Relaxed point defects in Ti4VGe3 (P-31m)

Each is one defect in a periodic cell, named by the atoms that it adds and removes. Nearby atoms may have rearranged, and its site needn't be the most stable one. Unless it was free, the lattice is the bulk crystal's, which may come from another functional.

One Ti vacancy (Ge36Ti47V12), relaxed in PBEsol:
95
Lattice="3.7191 -6.4417 10.131 -7.4382 0 10.131 0 0 -30.393" pbc="T T T"
Ti -0.924 -1.599 -24.064
Ge -2.923 -0.001 -24.102
Ge -1.462 -2.531 -21.487
Ti 0.924 -1.61 -21.508
Ge -4.516 -0.001 -21.487
Ti -1.847 -0.001 -21.525
V -0.003 -4.286 -20.261
V -3.719 -2.147 -20.259
Ti 2.798 -4.864 -19.025
Ti -0.9 -1.618 -18.992
Ge -2.912 -0.003 -19.025
Ti 0.017 -4.284 -17.729
Ti -3.719 -2.147 -17.73
Ti 1.868 -6.412 -16.467
Ti -6.51 -1.589 -16.451
Ti -1.841 -0.009 -16.451
Ge -1.462 -2.539 -16.421
Ti 0.906 -1.587 -16.433
V 0.006 -4.301 -15.198
V -3.719 -2.147 -15.186
Ti 2.787 -4.837 -13.951
Ge -2.26 -3.912 -13.962
Ge -5.977 -2.529 -13.962
Ge -2.921 -0.001 -13.962
Ti -0.927 -1.607 -13.925
Ti -5.582 0.001 -13.925
Ti 0 -4.296 -12.664
Ti -3.719 -2.147 -12.649
Ti -2.787 -4.837 -11.377
Ge -5.176 -3.91 -11.354
Ge -1.464 -2.527 -11.354
Ti 0.927 -1.607 -11.402
Ge -4.517 -0.005 -11.354
V -0.006 -4.301 -10.13
V -3.719 -2.147 -10.083
Ti -1.868 -6.412 -8.861
Ge 1.462 -2.539 -8.907
Ti -0.906 -1.587 -8.894
Ge -2.29 -3.851 -8.847
Ge -5.909 -2.533 -8.847
Ge -2.958 -0.058 -8.847
Ti -0.017 -4.284 -7.598
Ge -0.789 -6.438 -6.29
Ti -2.798 -4.864 -6.302
Ge -5.148 -3.851 -6.349
Ge -1.529 -2.533 -6.349
Ti 0.9 -1.618 -6.336
Ge -4.48 -0.058 -6.349
V 0.003 -4.286 -5.067
V -3.719 -2.147 -5.114
Ge -2.263 -3.91 -3.842
Ge -5.974 -2.527 -3.842
Ti -0.924 -1.61 -3.82
Ge -2.921 -0.005 -3.842
Ti 0.001 -4.294 -2.533
Ti -3.719 -2.147 -2.547
Ti -2.791 -4.835 -1.271
Ti -1.856 0.001 -1.271
Ti 1.863 -6.436 -1.246
Ge -5.178 -3.912 -1.235
Ge -1.461 -2.529 -1.235
Ge -4.518 -0.001 -1.235
V 0.009 -4.297 0.001
V -3.719 -2.147 -0.01
Ti -1.892 -6.433 1.237
Ge -2.251 -3.906 1.224
Ti 2.768 -4.853 1.27
Ti -4.631 -4.843 1.255
Ti -0.928 -1.589 1.255
Ti -5.598 -0.009 1.255
Ti 0 -4.315 2.533
Ti -3.719 -2.147 2.533
Ti 1.892 -6.433 3.829
Ti -2.768 -4.853 3.795
Ge -5.172 -3.918 3.829
Ge 2.251 -3.906 3.841
Ge -1.458 -2.52 3.829
Ge -4.526 -0.003 3.829
V -0.009 -4.297 5.064
V -3.719 -2.147 5.062
Ti -1.863 -6.436 6.311
Ti -4.642 -4.842 6.329
Ti 2.791 -4.835 6.337
Ge -2.259 -3.91 6.291
Ge -5.976 -2.531 6.291
Ti -5.591 -0.001 6.329
Ti -0.001 -4.294 7.598
Ti -3.719 -2.147 7.598
Ti -2.797 -4.842 8.868
Ge -5.18 -3.91 8.906
Ti -6.514 -1.599 8.868
Ge 0.789 -6.438 11.355
Ge -2.266 -3.918 11.368
Ge -5.98 -2.52 11.368
Ti -2.807 -4.843 13.942

One V vacancy (Ge36Ti48V11), relaxed in PBEsol:
95
Lattice="3.7191 -6.4417 10.131 -7.4382 0 10.131 0 0 -30.393" pbc="T T T"
Ti -0.924 -1.605 -24.06
Ge -2.92 0 -24.1
Ge -1.466 -2.543 -21.487
Ti 0.904 -1.6 -21.539
Ti -1.832 -0.01 -21.531
V 0.024 -4.281 -20.262
Ti 2.785 -4.858 -18.986
Ti -0.925 -1.618 -18.994
Ge -2.913 0 -19.04
Ti -0.009 -4.29 -17.728
Ti -3.719 -2.147 -17.722
Ti 1.867 -6.439 -16.464
Ti -6.513 -1.6 -16.454
Ti 0.92 -1.604 -16.464
Ti -1.848 -0.001 -16.454
Ge -1.467 -2.53 -16.416
Ge -4.513 -0.006 -16.416
V 0 -4.293 -15.197
V -3.719 -2.147 -15.168
Ge -2.263 -3.91 -13.959
Ge -5.974 -2.527 -13.959
Ge -2.921 -0.005 -13.959
Ti -0.92 -1.604 -13.929
Ti 0.009 -4.29 -12.665
Ti -3.719 -2.147 -12.603
Ge -0.783 -6.439 -11.356
Ti -2.785 -4.858 -11.408
Ge 2.263 -3.919 -11.353
Ti 0.925 -1.618 -11.399
Ge -5.163 -3.898 -11.348
Ge -1.481 -2.522 -11.348
Ge -4.514 -0.021 -11.348
V -0.024 -4.281 -10.131
Ti -1.856 -6.433 -8.863
Ge -2.275 -3.898 -8.914
Ge -5.958 -2.522 -8.914
Ge 1.466 -2.543 -8.906
Ti -0.904 -1.6 -8.855
Ge -2.925 -0.021 -8.914
Ti -3.719 -2.147 -7.659
Ti 0.001 -4.305 -7.597
Ti -2.79 -4.843 -6.333
Ge -5.176 -3.91 -6.303
Ge 2.259 -3.913 -6.293
Ge -1.464 -2.527 -6.303
Ti 0.924 -1.605 -6.333
Ge -4.517 -0.005 -6.303
V -0.001 -4.295 -5.066
V -3.719 -2.147 -5.094
Ti -1.87 -6.437 -3.798
Ti -4.643 -4.841 -3.808
Ti 2.791 -4.839 -3.798
Ge -2.262 -3.906 -3.846
Ge -5.971 -2.53 -3.846
Ge 1.46 -2.529 -3.838
Ti -0.925 -1.6 -3.808
Ti -5.59 -0.001 -3.808
Ge -2.925 -0.006 -3.846
Ti -0.009 -4.289 -2.534
Ti -3.719 -2.147 -2.54
Ti 1.881 -6.424 -1.277
Ti -2.78 -4.832 -1.268
Ge 2.249 -3.9 -1.225
Ge -1.457 -2.522 -1.222
Ge -4.525 0 -1.222
V 0 -4.322 0
V -3.719 -2.147 0.001
Ge -2.249 -3.9 1.225
Ge 1.457 -2.522 1.222
Ti -1.881 -6.424 1.277
Ti -4.626 -4.85 1.269
Ti 2.78 -4.832 1.268
Ti -0.925 -1.581 1.269
Ti -5.606 -0.01 1.269
Ti 0.009 -4.289 2.534
Ti -3.719 -2.147 2.534
Ti 1.87 -6.437 3.798
Ti -2.791 -4.839 3.798
Ge -1.46 -2.529 3.838
Ge -4.518 0 3.838
V 0.001 -4.295 5.066
V -3.719 -2.147 5.066
Ti 2.79 -4.843 6.333
Ge -2.259 -3.913 6.293
Ti -0.001 -4.305 7.597
Ti -3.719 -2.147 7.597
Ti 1.856 -6.433 8.863
Ti -2.812 -4.85 8.862
Ti -6.513 -1.581 8.862
V -3.719 -2.147 10.13
Ge 0.783 -6.439 11.356
Ge -2.263 -3.919 11.353
Ti -2.796 -4.841 13.939
Ge -5.177 -3.906 13.977
Ti -1.867 -6.439 16.464

One Ge vacancy (Ge35Ti48V12), relaxed in PBEsol:
95
Lattice="3.7191 -6.4417 10.131 -7.4382 0 10.131 0 0 -30.393" pbc="T T T"
Ti 0.917 -1.592 -26.586
Ti -1.853 0 -26.596
Ti -0.923 -1.598 -24.059
Ge -2.924 0 -24.101
Ge 2.248 -3.909 -21.483
Ge -1.456 -2.509 -21.486
Ge -4.523 0 -21.468
Ti -1.886 0 -21.499
V -3.717 -2.103 -20.267
Ti 2.79 -4.842 -18.994
Ge 1.434 -2.522 -19.036
Ti -0.963 -1.521 -18.988
Ti -5.513 0 -19.008
Ti -3.683 -2.062 -17.754
Ti -0.01 -4.29 -17.729
Ge 2.254 -3.914 -16.425
Ge -1.456 -2.515 -16.428
Ge -4.498 0 -16.437
Ti -1.819 0 -16.373
V -0.002 -4.294 -15.197
V -3.711 -2.142 -15.195
Ge -2.26 -3.914 -13.97
Ge -5.975 -2.525 -13.969
Ge 1.464 -2.535 -13.967
Ti 2.796 -4.844 -13.928
Ti -0.925 -1.612 -13.928
Ti -5.568 0 -13.946
Ge -2.916 0 -13.93
Ti -0.003 -4.297 -12.66
Ti -3.719 -2.155 -12.657
Ti -2.812 -4.844 -11.402
Ge 2.264 -3.933 -11.355
Ti -6.516 -1.587 -11.401
Ti 0.935 -1.621 -11.391
Ge -4.508 0 -11.357
Ti -1.836 0 -11.377
Ge -1.457 -2.541 -11.347
V 0.002 -4.339 -10.136
V -3.716 -2.153 -10.124
Ti 2.756 -4.92 -8.857
Ge -2.251 -3.93 -8.893
Ge 1.452 -2.558 -8.9
Ti -0.93 -1.612 -8.867
Ti -5.576 0 -8.864
Ge -2.916 0 -8.895
Ti 0.036 -4.379 -7.623
Ti -3.721 -2.156 -7.601
Ti -2.802 -4.849 -6.324
Ge 2.263 -3.926 -6.297
Ge -1.447 -2.551 -6.318
Ti -6.505 -1.598 -6.324
Ti 0.934 -1.619 -6.33
Ge -4.505 0 -6.296
Ti -1.835 0 -6.335
V 0.008 -4.3 -5.064
V -3.714 -2.152 -5.07
Ge -2.256 -3.916 -3.838
Ge 1.459 -2.527 -3.839
Ti -0.93 -1.607 -3.811
Ti -5.599 0 -3.81
Ge -2.925 0 -3.843
Ti 0.001 -4.286 -2.526
Ti -3.721 -2.151 -2.534
Ti -2.797 -4.854 -1.27
Ti 0.907 -1.598 -1.271
Ti -1.852 0 -1.268
Ge -1.471 -2.533 -1.221
Ge -4.521 0 -1.226
V 0.003 -4.288 0.007
V -3.736 -2.155 -0.004
Ge -2.285 -3.92 1.226
Ge -2.938 0 1.222
Ti -0.929 -1.6 1.269
Ti -5.619 0 1.267
Ti -0.002 -4.286 2.53
Ti -3.729 -2.151 2.533
Ti -2.786 -4.844 3.807
Ge -1.465 -2.528 3.837
Ge -4.522 0 3.837
V 0.005 -4.29 5.061
V -3.721 -2.147 5.065
Ti -4.644 -4.829 6.334
Ti 2.789 -4.834 6.32
Ge -2.255 -3.907 6.295
Ti -5.584 0 6.342
Ti -0.001 -4.291 7.597
Ti -3.722 -2.145 7.602
Ti -2.784 -4.82 8.871
Ge -5.176 -3.901 8.915
V -0.016 -4.287 10.127
Ti -4.649 -4.829 11.395
Ge -2.267 -3.884 11.362
Ge -5.97 -2.512 11.369
Ti -2.785 -4.823 13.932
Ge -5.166 -3.89 13.944
